Relaxed structures: I4/mcm V5Si3(110) on Pm-3m ZrRh3(110)

3 cells of V5Si3(110) on 4 of ZrRh3(110), with [1-11] along [1-11]; the film is strained by −3.0% and −3.5% in the plane and +2.1% along its normal. The learned potential PET-MAD placed the film on the substrate, for up to three pairs of terminations. DFT then relaxed up to 6 Å on each side of the interface, with the rest of the substrate held and the rest of the film rigid, and the same atoms of each slab alone.

The interface (60 Rh, 36 Si, 60 V and 20 Zr atoms), relaxed in r2SCAN+rVV10:
176
Lattice="3.9219 5.5464 0 -11.7658 5.5464 0 0 0 40.32" pbc="T T F"
Rh -7.843 5.54 7.028
Rh -3.921 5.54 7.028
Rh 0.001 5.54 7.028
Rh -7.843 11.086 7.028
Zr -3.92 2.772 7.099
Zr 0.002 2.772 7.099
Zr -7.842 8.318 7.099
Zr -3.92 8.318 7.099
Rh -1.96 1.383 8.273
Rh -5.883 4.156 8.274
Rh -1.961 4.156 8.274
Rh 1.961 4.156 8.274
Rh -9.804 6.929 8.273
Rh -5.882 6.929 8.273
Rh -1.96 6.929 8.273
Rh -5.883 9.703 8.274
Zr -0.001 0.001 9.709
Rh -3.922 2.772 9.685
Rh 0 2.772 9.685
Zr -7.845 5.547 9.709
Zr -3.923 5.547 9.709
Zr -0.001 5.547 9.709
Rh -7.844 8.319 9.685
Rh -3.922 8.319 9.685
Rh -1.961 1.387 11.083
Rh -5.883 4.156 11.083
Rh -1.961 4.156 11.083
Rh 1.961 4.156 11.083
Rh -9.805 6.934 11.083
Rh -5.883 6.934 11.083
Rh -1.961 6.934 11.083
Rh -5.883 9.702 11.083
Rh 0 0 12.462
Zr -3.922 2.773 12.462
Zr 0 2.773 12.462
Rh -7.844 5.546 12.462
Rh -3.922 5.546 12.462
Rh 0 5.546 12.462
Zr -7.844 8.32 12.462
Zr -3.922 8.32 12.462
Rh -1.961 1.387 13.849
Rh -5.883 4.16 13.849
Rh -1.961 4.16 13.849
Rh 1.961 4.16 13.849
Rh -9.805 6.933 13.849
Rh -5.883 6.933 13.849
Rh -1.961 6.933 13.849
Rh -5.883 9.706 13.849
Zr 0 0.005 15.231
Rh -3.925 2.776 15.232
Rh 0 2.773 15.226
Zr -3.905 5.538 15.235
Zr 0 5.542 15.231
Zr -7.86 5.555 15.235
Rh -7.84 8.317 15.232
Rh -3.922 8.32 15.249
Rh -1.968 1.39 16.608
Rh -5.9 4.149 16.561
Rh -1.951 4.149 16.624
Rh 1.968 4.157 16.608
Rh -9.815 6.944 16.625
Rh -5.865 6.945 16.561
Rh -1.968 6.932 16.637
Rh -5.875 9.708 16.636
Zr -3.946 2.794 17.934
Zr 0 2.773 17.93
Zr -7.82 8.301 17.934
Rh 0.007 5.563 18.042
Zr -3.92 8.321 18.03
Rh -7.851 11.077 18.043
Rh -3.823 5.532 18.099
Rh -7.941 5.564 18.098
Rh -5.919 4.271 19.174
Rh -5.846 6.827 19.174
Rh -2.018 1.386 19.324
Rh 2.017 4.161 19.325
Rh -5.905 9.857 19.449
Rh -1.764 4.144 19.468
Rh -1.935 6.784 19.453
Rh -10.002 6.948 19.471
V -0.347 0.619 20.692
V 0.344 4.937 20.689
Si -3.572 2.016 20.85
V -3.623 4.564 20.839
V -8.137 6.54 20.839
Si -8.189 9.088 20.849
V -5.784 2.972 21.049
V -5.978 8.128 21.05
Si -5.88 5.551 21.155
V 1.428 2.509 21.695
V -1.422 3.047 21.697
V -7.805 4.246 21.84
V -3.956 6.857 21.839
V -10.443 5.01 21.898
V -1.315 6.096 21.909
Si -0.165 1.263 23.104
Si 0.172 4.294 23.103
V 2.633 4.614 23.094
V 1.295 6.489 23.094
V -3.943 2.714 23.206
Si -2.84 4.85 23.204
Si -8.923 6.253 23.204
V -7.818 8.389 23.205
V -5.244 4.627 23.316
V -6.518 6.476 23.315
Si -2.466 8.038 23.313
Si -5.374 8.612 23.313
V 1.413 2.416 24.552
V -1.407 3.142 24.552
V -7.723 4.294 24.621
V -10.549 5.029 24.564
V -1.211 6.074 24.564
V -4.037 6.809 24.621
Si -3.251 1.815 25.42
Si -8.509 9.289 25.42
V -0.901 0.759 25.478
V -3.514 4.416 25.547
V 0.907 4.798 25.478
Si -5.881 5.552 25.519
V -8.246 6.688 25.546
V -5.612 2.953 25.58
V -6.148 8.152 25.581
Si 0.004 2.779 26.577
Si -9.147 4.628 26.577
Si -1.305 4.628 26.572
Si -10.456 6.477 26.572
Si -2.61 6.477 26.577
Si -3.919 8.325 26.572
V -2.221 2.591 27.614
V -6.923 4.812 27.616
V -4.836 6.289 27.614
V -0.386 6.661 27.616
V -9.538 8.509 27.616
V -7.45 9.987 27.614
Si -4.572 3.7 27.692
Si 1.965 5.549 27.692
Si -7.187 7.398 27.692
V -0.106 1.311 28.564
V 0.112 4.243 28.566
V -2.721 5.008 28.564
V -9.039 6.092 28.566
V -2.502 7.941 28.566
V -5.336 8.706 28.564
Si 1.522 2.465 29.928
Si -1.516 3.087 29.927
Si -7.629 4.314 29.928
Si -1.093 6.163 29.928
Si -4.131 6.785 29.927
Si -6.745 10.482 29.927
V -3.937 2.802 29.952
V -5.209 4.599 29.952
V 2.6 4.651 29.952
V 1.327 6.447 29.952
V -6.551 6.5 29.952
V -7.824 8.296 29.952
V -0.11 1.31 31.3
V 0.114 4.245 31.298
V -2.725 5.008 31.3
V -9.037 6.093 31.298
V -2.5 7.942 31.298
V -5.339 8.705 31.3
V -2.218 2.594 32.217
V -6.927 4.809 32.22
V -4.833 6.291 32.217
V -0.391 6.658 32.22
V -9.542 8.507 32.22
V -7.448 9.989 32.217
Si -4.574 3.701 32.304
Si 1.962 5.55 32.304
Si -7.189 7.398 32.304
Si 0.003 2.78 33.344
Si -9.148 4.629 33.344
Si -1.31 4.624 33.346
Si -10.461 6.473 33.346
Si -2.611 6.478 33.344
Si -3.924 8.321 33.346

The strained slab of I4/mcm V5Si3(110) alone (36 Si and 60 V atoms), relaxed in r2SCAN+rVV10:
96
Lattice="3.9219 5.5464 0 -11.7658 5.5464 0 0 0 25.6" pbc="T T F"
Si -3.265 1.856 6.526
Si -5.879 5.553 6.526
Si -8.494 9.251 6.526
V -0.819 0.816 6.669
V -5.711 2.895 6.669
V -3.433 4.514 6.669
V 0.826 4.744 6.669
V -8.324 6.594 6.669
V -6.049 8.21 6.669
V 1.427 2.399 7.592
V -1.42 3.161 7.592
V -7.724 4.248 7.593
V -10.572 5.01 7.593
V -1.188 6.097 7.592
V -4.034 6.859 7.592
V -3.903 2.76 8.886
V -5.242 4.649 8.885
V 2.634 4.609 8.886
V -6.517 6.457 8.886
V 1.295 6.498 8.885
V -7.856 8.347 8.885
Si -0.206 1.248 8.951
Si 0.213 4.312 8.951
Si -2.821 4.946 8.951
Si -8.938 6.16 8.95
Si -2.401 8.009 8.951
Si -5.436 8.643 8.951
V 1.429 2.4 10.299
V -1.422 3.16 10.299
V -7.723 4.248 10.299
V -10.573 5.009 10.299
V -1.186 6.097 10.299
V -4.036 6.858 10.299
Si -3.265 1.856 11.153
Si -5.88 5.553 11.153
Si -8.495 9.251 11.153
V -0.913 0.746 11.262
V -5.617 2.966 11.262
V -3.528 4.444 11.263
V 0.92 4.815 11.262
V -8.231 6.664 11.262
V -6.142 8.141 11.262
Si 0.005 2.781 12.293
Si -9.146 4.63 12.293
Si -1.304 4.629 12.288
Si -10.455 6.478 12.288
Si -2.61 6.478 12.293
Si -3.919 8.327 12.288
V -2.22 2.593 13.331
V -6.923 4.814 13.332
V -4.835 6.291 13.331
V -0.386 6.662 13.332
V -9.537 8.511 13.332
V -7.45 9.988 13.331
Si -4.572 3.702 13.408
Si 1.965 5.551 13.408
Si -7.186 7.399 13.408
V -0.106 1.312 14.281
V 0.113 4.245 14.283
V -2.721 5.01 14.281
V -9.038 6.094 14.283
V -2.502 7.943 14.283
V -5.335 8.707 14.281
Si 1.522 2.467 15.645
Si -1.516 3.088 15.643
Si -7.629 4.316 15.645
Si -1.092 6.164 15.645
Si -4.13 6.786 15.643
Si -6.745 10.484 15.643
V -3.936 2.804 15.669
V -5.209 4.6 15.668
V 2.6 4.652 15.669
V 1.328 6.449 15.668
V -6.551 6.501 15.669
V -7.824 8.298 15.668
V -0.11 1.312 17.016
V 0.115 4.246 17.015
V -2.724 5.009 17.016
V -9.036 6.095 17.015
V -2.5 7.944 17.015
V -5.339 8.707 17.016
V -2.218 2.595 17.933
V -6.927 4.811 17.936
V -4.832 6.293 17.933
V -0.39 6.659 17.936
V -9.541 8.508 17.936
V -7.447 9.99 17.933
Si -4.574 3.702 18.021
Si 1.963 5.551 18.021
Si -7.189 7.4 18.021
Si 0.004 2.782 19.06
Si -9.148 4.63 19.06
Si -1.309 4.625 19.063
Si -10.46 6.474 19.063
Si -2.611 6.479 19.06
Si -3.924 8.323 19.063

The interface (60 Rh, 36 Si, 60 V and 20 Zr atoms), relaxed in r2SCAN+rVV10:
176
Lattice="3.9219 5.5464 0 -11.7658 5.5464 0 0 0 40.32" pbc="T T F"
Rh -7.843 5.54 6.885
Rh -3.921 5.54 6.885
Rh 0.001 5.54 6.885
Rh -7.843 11.086 6.885
Zr -3.92 2.772 6.956
Zr 0.002 2.772 6.956
Zr -7.842 8.318 6.956
Zr -3.92 8.318 6.956
Rh -1.96 1.383 8.13
Rh -5.883 4.156 8.131
Rh -1.961 4.156 8.131
Rh 1.961 4.156 8.131
Rh -9.804 6.929 8.13
Rh -5.882 6.929 8.13
Rh -1.96 6.929 8.13
Rh -5.883 9.703 8.131
Rh -3.922 2.772 9.542
Rh 0 2.772 9.542
Rh -7.844 8.319 9.542
Rh -3.922 8.319 9.542
Zr -0.001 0.001 9.566
Zr -7.845 5.547 9.566
Zr -3.923 5.547 9.566
Zr -0.001 5.547 9.566
Rh -1.961 1.387 10.94
Rh -5.883 4.156 10.941
Rh -1.961 4.156 10.941
Rh 1.961 4.156 10.941
Rh -9.805 6.934 10.94
Rh -5.883 6.934 10.94
Rh -1.961 6.934 10.94
Rh -5.883 9.702 10.941
Rh 0 0 12.319
Zr -3.922 2.773 12.319
Zr 0 2.773 12.319
Rh -7.844 5.546 12.319
Rh -3.922 5.546 12.319
Rh 0 5.546 12.319
Zr -7.844 8.32 12.319
Zr -3.922 8.32 12.319
Rh -1.961 1.387 13.706
Rh -5.883 4.16 13.706
Rh -1.961 4.16 13.706
Rh 1.961 4.16 13.706
Rh -9.805 6.933 13.706
Rh -5.883 6.933 13.706
Rh -1.961 6.933 13.706
Rh -5.883 9.706 13.706
Zr -0.003 0.016 15.019
Zr -3.91 5.55 15.036
Rh -3.911 2.786 15.101
Rh -0.001 2.785 15.114
Zr -7.849 5.548 15.112
Zr 0.009 5.553 15.127
Rh -7.845 8.33 15.075
Rh -3.93 8.316 15.088
Rh -5.881 4.158 16.447
Rh -9.799 6.96 16.444
Rh -1.954 1.415 16.483
Rh -1.935 4.184 16.526
Rh 1.975 4.183 16.461
Rh -5.894 6.933 16.461
Rh -1.927 6.947 16.489
Rh -5.909 9.721 16.479
Rh 0.008 0.075 17.732
Zr -3.873 2.774 17.826
Rh -3.894 5.518 17.767
Zr -3.915 8.319 17.769
Zr -7.815 8.351 17.78
Zr -0.024 2.855 17.866
Rh -7.956 5.531 17.877
Rh 0.073 5.556 17.986
Rh -5.898 4.124 19.171
Rh 2.066 4.319 19.217
Rh -6.03 6.68 19.214
Rh -1.839 6.841 19.227
Rh -9.789 7.09 19.216
Rh -1.937 1.505 19.441
Rh -6.055 9.817 19.419
Rh -2.106 4.19 19.569
Si 0.095 0.334 20.003
Si -3.825 5.95 20.013
Si -4.814 8.214 20.377
V -0.123 4.176 20.998
Si -0.226 6.816 20.973
V -4.464 3.853 21.154
Si -6.912 5.026 21.154
V -7.188 7.637 21.187
Si -9.521 8.618 21.172
V -9.27 6.049 21.264
V -2.641 7.991 21.252
V 1.968 5.636 21.369
V -2.344 2.673 21.888
V -2.182 5.532 21.961
V 0.31 1.865 22.066
V -5.045 6.358 22.125
V -7.63 10.017 22.059
V -4.821 9.383 22.366
Si -0.834 3.798 23.403
Si -3.783 4.444 23.435
V 0.266 5.966 23.398
V -0.952 7.783 23.377
Si -1.201 0.705 23.544
V -6.208 4.123 23.468
V 1.586 4.077 23.468
Si -10.036 5.691 23.533
V -7.555 5.929 23.499
Si -3.382 7.461 23.504
V -8.889 7.814 23.481
Si -6.481 8.097 23.51
V -2.424 2.651 24.837
V -2.188 5.567 24.846
V 0.403 1.901 24.862
V -5.041 6.347 24.854
V -4.825 9.27 24.871
V -7.665 10.003 24.875
Si 2.245 3.194 25.73
Si -6.878 5.018 25.722
Si -0.349 6.889 25.682
V -4.517 3.919 25.776
V -0.104 4.304 25.772
V 1.982 5.774 25.828
V -9.247 6.155 25.827
V -7.156 7.614 25.828
V -2.682 7.982 25.816
Si -1.006 2.261 26.847
Si -2.315 4.109 26.842
Si -11.466 5.958 26.842
Si -3.62 5.958 26.847
Si -4.929 7.807 26.842
Si -6.235 9.656 26.847
V -3.231 2.073 27.884
V 1.218 2.445 27.886
V -7.933 4.294 27.886
V -5.845 5.771 27.884
V -1.396 6.142 27.886
V -8.46 9.468 27.884
Si -5.583 3.182 27.965
Si 0.954 5.031 27.965
Si -8.197 6.88 27.965
V -1.107 0.789 28.841
V -0.908 3.729 28.842
V -3.721 4.487 28.841
V -10.059 5.578 28.842
V -3.522 7.427 28.842
V -6.336 8.184 28.841
Si 0.508 1.98 30.195
Si -2.522 2.535 30.194
V -6.227 4.07 30.236
V 1.598 4.142 30.234
Si -2.106 5.678 30.195
V 0.31 5.918 30.236
V -7.553 5.991 30.234
Si -5.136 6.233 30.194
V -8.842 7.767 30.236
V -1.017 7.84 30.234
Si -4.721 9.376 30.195
Si -7.751 9.931 30.194
V -1.11 0.759 31.509
V -0.907 3.757 31.512
V -3.724 4.457 31.509
V -10.058 5.606 31.512
V -3.522 7.454 31.512
V -6.339 8.154 31.509
V -3.197 2.108 32.504
V 1.192 2.412 32.502
V -7.959 4.261 32.502
V -5.811 5.806 32.504
V -1.422 6.11 32.502
V -8.426 9.504 32.504
Si -5.583 3.182 32.572
Si 0.954 5.031 32.572
Si -8.197 6.879 32.572
Si -1 2.252 33.497
Si -3.615 5.95 33.497
Si -6.23 9.648 33.497

The strained slab of I4/mcm V5Si3(110) alone (36 Si and 60 V atoms), relaxed in r2SCAN+rVV10:
96
Lattice="3.9219 5.5464 0 -11.7658 5.5464 0 0 0 26.88" pbc="T T F"
Si -3.516 5.959 6.742
Si -4.913 7.844 6.725
Si 0.28 0.574 6.805
Si -6.888 5.061 7.729
Si -0.307 6.92 7.731
Si 2.279 3.228 7.751
V -4.435 3.963 7.803
V -0.192 4.219 7.808
V 2.023 5.818 7.838
V -9.254 6.179 7.811
V -7.116 7.687 7.792
V -2.669 8.024 7.849
V -5.047 6.332 8.748
V -4.849 9.352 8.696
V -7.614 10.051 8.726
V 0.421 1.981 8.817
V -2.387 2.648 8.824
V -2.13 5.556 8.752
Si -1.175 0.735 10.121
Si -0.764 3.849 10.137
V -6.244 4.147 10.072
V 1.647 4.116 10.101
Si -3.816 4.461 10.109
Si -9.95 5.697 10.105
V -7.526 5.965 10.088
V 0.323 6.012 10.088
Si -3.416 7.503 10.092
V -0.979 7.818 10.077
V -8.825 7.869 10.105
Si -6.402 8.136 10.09
V 0.436 1.916 11.478
V -2.406 2.672 11.471
V -2.178 5.604 11.477
V -5.022 6.366 11.48
V -4.8 9.305 11.476
V -7.636 10.063 11.477
Si -6.87 5.06 12.337
Si -0.336 6.915 12.338
V -4.518 3.952 12.437
V 2.023 5.801 12.436
V -9.222 6.168 12.431
V -7.129 7.649 12.424
V -2.691 8.023 12.415
Si -9.484 8.759 12.355
V -0.075 4.329 12.453
Si -0.986 2.29 13.47
Si -2.295 4.138 13.466
Si -11.446 5.987 13.466
Si -3.601 5.987 13.47
Si -4.91 7.836 13.466
Si -6.216 9.685 13.47
V -3.211 2.102 14.508
V 1.238 2.474 14.509
V -7.914 4.323 14.509
V -5.826 5.8 14.508
V -1.377 6.171 14.509
V -8.441 9.497 14.508
Si -5.563 3.211 14.588
Si 0.973 5.06 14.588
Si -8.178 6.909 14.588
V -1.087 0.818 15.465
V -0.888 3.758 15.466
V -3.702 4.516 15.465
V -10.039 5.607 15.466
V -3.503 7.456 15.466
V -6.317 8.213 15.465
Si 0.528 2.009 16.819
Si -2.502 2.564 16.817
Si -2.087 5.707 16.819
Si -5.117 6.262 16.817
Si -4.702 9.405 16.819
Si -7.732 9.96 16.817
V -4.919 2.322 16.858
V -6.208 4.099 16.86
V 1.617 4.171 16.858
V 0.329 5.947 16.86
V -7.534 6.02 16.858
V -8.822 7.796 16.86
V -1.09 0.788 18.132
V -0.888 3.786 18.135
V -3.705 4.486 18.132
V -10.039 5.635 18.135
V -3.502 7.483 18.135
V -6.32 8.183 18.132
V -3.177 2.137 19.128
V 1.212 2.441 19.125
V -7.94 4.29 19.125
V -5.792 5.835 19.128
V -1.403 6.139 19.125
V -8.406 9.533 19.128
Si -5.563 3.211 19.196
Si 0.973 5.06 19.196
Si -8.178 6.908 19.196
Si -0.981 2.281 20.121
Si -3.596 5.979 20.121
Si -6.21 9.677 20.121

The interface (60 Rh, 36 Si, 60 V and 20 Zr atoms), relaxed in r2SCAN+rVV10:
176
Lattice="3.9219 5.5464 0 -11.7658 5.5464 0 0 0 40.32" pbc="T T F"
Rh -7.843 5.54 7.13
Rh -3.921 5.54 7.13
Rh 0.001 5.54 7.13
Rh -7.843 11.086 7.13
Zr -3.92 2.772 7.201
Zr 0.002 2.772 7.201
Zr -7.842 8.318 7.201
Zr -3.92 8.318 7.201
Rh -1.96 1.383 8.375
Rh -5.883 4.156 8.376
Rh -1.961 4.156 8.376
Rh 1.961 4.156 8.376
Rh -9.804 6.929 8.375
Rh -5.882 6.929 8.375
Rh -1.96 6.929 8.375
Rh -5.883 9.703 8.376
Zr -0.001 0.001 9.811
Rh -3.922 2.772 9.787
Rh 0 2.772 9.787
Zr -7.845 5.547 9.811
Zr -3.923 5.547 9.811
Zr -0.001 5.547 9.811
Rh -7.844 8.319 9.787
Rh -3.922 8.319 9.787
Rh -1.961 1.387 11.185
Rh -5.883 4.156 11.186
Rh -1.961 4.156 11.186
Rh 1.961 4.156 11.186
Rh -9.805 6.934 11.185
Rh -5.883 6.934 11.185
Rh -1.961 6.934 11.185
Rh -5.883 9.702 11.186
Rh 0 0 12.564
Zr -3.922 2.773 12.564
Zr 0 2.773 12.564
Rh -7.844 5.546 12.564
Rh -3.922 5.546 12.564
Rh 0 5.546 12.564
Zr -7.844 8.32 12.564
Zr -3.922 8.32 12.564
Rh -1.961 1.387 13.951
Rh -5.883 4.16 13.951
Rh -1.961 4.16 13.951
Rh 1.961 4.16 13.951
Rh -9.805 6.933 13.951
Rh -5.883 6.933 13.951
Rh -1.961 6.933 13.951
Rh -5.883 9.706 13.951
Zr 0 5.547 15.232
Rh -3.919 2.793 15.349
Rh -0.003 2.754 15.349
Zr -3.915 5.559 15.332
Rh -7.882 8.301 15.342
Rh -3.884 8.339 15.342
Zr -7.851 11.08 15.332
Zr -7.844 5.547 15.371
Rh -5.861 6.981 16.629
Rh -5.904 9.659 16.629
Rh -1.983 1.367 16.696
Rh 1.903 4.138 16.708
Rh -1.939 4.18 16.696
Rh -1.903 6.955 16.708
Rh -5.783 4.227 16.823
Rh -9.905 6.866 16.823
Rh 0 5.547 17.883
Zr -0.091 2.698 18.118
Zr -3.831 2.85 18.118
Zr -7.999 8.255 18.06
Zr -3.767 8.386 18.061
Rh -7.844 5.547 18.158
Rh 3.682 5.511 18.279
Rh -3.682 5.583 18.279
Rh -5.916 6.875 19.178
Rh -5.85 9.766 19.178
Rh 1.875 3.901 19.591
Rh -1.875 7.193 19.59
Rh -5.719 4.395 19.829
Rh -9.968 6.699 19.828
Rh -1.133 4.716 19.977
Rh 1.134 6.378 19.977
Si -0.503 0.959 20.514
Si -3.418 4.589 20.513
Si -4.163 6.788 20.573
Si -7.604 9.852 20.572
Si -1.96 2.774 20.686
Si -5.883 8.32 20.919
V -4.221 2.588 21.75
V 0.3 2.96 21.75
V -8.894 4.884 21.716
V -6.793 6.21 21.717
Si -6.617 3.571 21.767
Si -9.07 7.524 21.767
V 2.288 4.532 21.94
Si 0 5.547 21.875
V -2.287 6.563 21.939
V -4.705 5.04 22.646
V -10.982 6.055 22.645
V -2.064 1.389 22.76
V -1.858 4.159 22.759
V -4.466 7.891 22.832
V -7.299 8.75 22.832
Si -0.374 2.421 24.092
Si -3.547 3.127 24.093
V -7.169 4.587 24.072
V 0.645 4.635 24.116
Si 3.072 5.007 24.148
Si -3.071 6.088 24.147
V -8.518 6.508 24.073
V -0.644 6.46 24.116
Si -6.11 6.752 24.093
V -9.753 8.323 24.088
V -2.012 8.318 24.089
Si -5.655 9.889 24.093
V -2.084 1.338 25.469
V -1.837 4.21 25.468
V -4.716 5.003 25.491
V -10.97 6.092 25.491
V -4.476 7.937 25.477
V -7.289 8.704 25.478
V -4.185 2.588 26.435
V 0.264 2.961 26.434
Si -6.537 3.7 26.358
V 2.352 4.437 26.435
V -8.887 4.81 26.434
Si -0.001 5.548 26.358
V -6.8 6.285 26.435
V -2.351 6.659 26.434
Si -9.152 7.397 26.358
Si -0.651 0.926 27.477
Si -1.96 2.775 27.472
Si -3.265 4.624 27.477
Si -4.574 6.472 27.472
Si -5.88 8.321 27.477
Si -7.189 10.17 27.472
V -5.495 4.433 28.491
V -1.037 4.812 28.492
V 1.041 6.282 28.491
V -10.188 6.66 28.492
V -8.11 8.131 28.491
V -3.651 8.509 28.492
Si 1.309 3.696 28.596
Si -7.842 5.545 28.596
Si -1.305 7.394 28.596
V -0.545 2.388 29.465
V -3.375 3.158 29.464
V 3.162 5.007 29.464
V -3.159 6.086 29.465
V -5.989 6.856 29.464
V -5.774 9.783 29.465
Si -2.184 1.227 30.8
Si -1.734 4.316 30.799
Si -4.799 4.925 30.8
Si -10.885 6.165 30.799
Si -4.348 8.014 30.799
Si -7.413 8.623 30.8
V 1.944 2.797 30.877
V -7.207 4.646 30.877
V 0.674 4.594 30.875
V -8.477 6.443 30.875
V -0.67 6.495 30.877
V -1.941 8.292 30.875
V -0.525 2.397 32.126
V -3.393 3.147 32.127
V 3.144 4.995 32.127
V -3.139 6.095 32.126
V -6.008 6.844 32.127
V -5.754 9.792 32.126
V -5.443 4.47 33.065
V -1.084 4.779 33.063
V 1.094 6.319 33.065
V -10.236 6.628 33.063
V -8.057 8.168 33.065
V -3.699 8.476 33.063
Si 1.307 3.699 33.227
Si -7.844 5.548 33.227
Si -1.307 7.396 33.227

The strained slab of I4/mcm V5Si3(110) alone (36 Si and 60 V atoms), relaxed in r2SCAN+rVV10:
96
Lattice="3.9219 5.5464 0 -11.7658 5.5464 0 0 0 25.6" pbc="T T F"
Si -0.654 0.926 6.515
Si -1.961 2.775 6.518
Si -3.268 4.623 6.515
Si -4.576 6.472 6.518
Si -5.883 8.321 6.515
Si -7.19 10.17 6.518
Si -6.537 3.699 7.575
Si 0 5.548 7.575
Si -9.151 7.397 7.575
V -4.197 2.582 7.686
V 0.276 2.967 7.686
V 2.339 4.431 7.686
V -8.876 4.816 7.686
V -6.812 6.28 7.686
V -2.339 6.665 7.686
V -2.091 1.293 8.536
V -1.83 4.256 8.536
V -4.706 4.991 8.536
V -10.982 6.105 8.536
V -4.445 7.954 8.536
V -7.321 8.688 8.536
Si -0.47 2.446 9.944
V -5.889 2.788 9.941
Si -3.452 3.104 9.945
V -7.184 4.61 9.94
V 0.647 4.637 9.941
Si 3.084 4.953 9.945
Si -3.084 6.143 9.944
V -8.504 6.486 9.941
V -0.647 6.459 9.94
Si -6.067 6.802 9.945
V -9.799 8.308 9.94
Si -5.699 9.841 9.944
V -2.079 1.303 11.333
V -1.842 4.246 11.333
V -4.693 5.001 11.333
V -10.994 6.095 11.333
V -4.457 7.944 11.333
V -7.308 8.698 11.333
Si -6.538 3.7 12.194
Si -0.001 5.549 12.194
Si -9.152 7.398 12.194
V -4.185 2.589 12.271
V 0.264 2.962 12.269
V 2.351 4.437 12.271
V -8.888 4.811 12.269
V -6.8 6.286 12.271
V -2.351 6.66 12.269
Si -0.651 0.927 13.312
Si -1.96 2.775 13.308
Si -3.266 4.624 13.312
Si -4.575 6.473 13.308
Si -5.88 8.322 13.312
Si -7.189 10.171 13.308
V -5.495 4.434 14.327
V -1.037 4.812 14.327
V 1.041 6.282 14.327
V -10.188 6.661 14.327
V -8.11 8.131 14.327
V -3.652 8.51 14.327
Si 1.309 3.697 14.432
Si -7.842 5.546 14.432
Si -1.306 7.395 14.432
V -0.545 2.389 15.3
V -3.375 3.159 15.3
V 3.162 5.008 15.3
V -3.16 6.086 15.3
V -5.99 6.856 15.3
V -5.774 9.784 15.3
Si -2.184 1.228 16.636
Si -1.734 4.317 16.635
Si -4.799 4.926 16.636
Si -10.885 6.166 16.635
Si -4.348 8.015 16.635
Si -7.414 8.623 16.636
V 1.944 2.798 16.713
V -7.207 4.647 16.713
V 0.674 4.595 16.711
V -8.477 6.444 16.711
V -0.671 6.496 16.713
V -1.941 8.293 16.711
V -0.525 2.398 17.962
V -3.393 3.147 17.963
V 3.143 4.996 17.963
V -3.14 6.095 17.962
V -6.008 6.845 17.963
V -5.754 9.793 17.962
V -5.443 4.471 18.901
V -1.085 4.779 18.898
V 1.094 6.319 18.901
V -10.236 6.628 18.898
V -8.057 8.168 18.901
V -3.699 8.477 18.898
Si 1.307 3.7 19.063
Si -7.844 5.548 19.063
Si -1.307 7.397 19.063
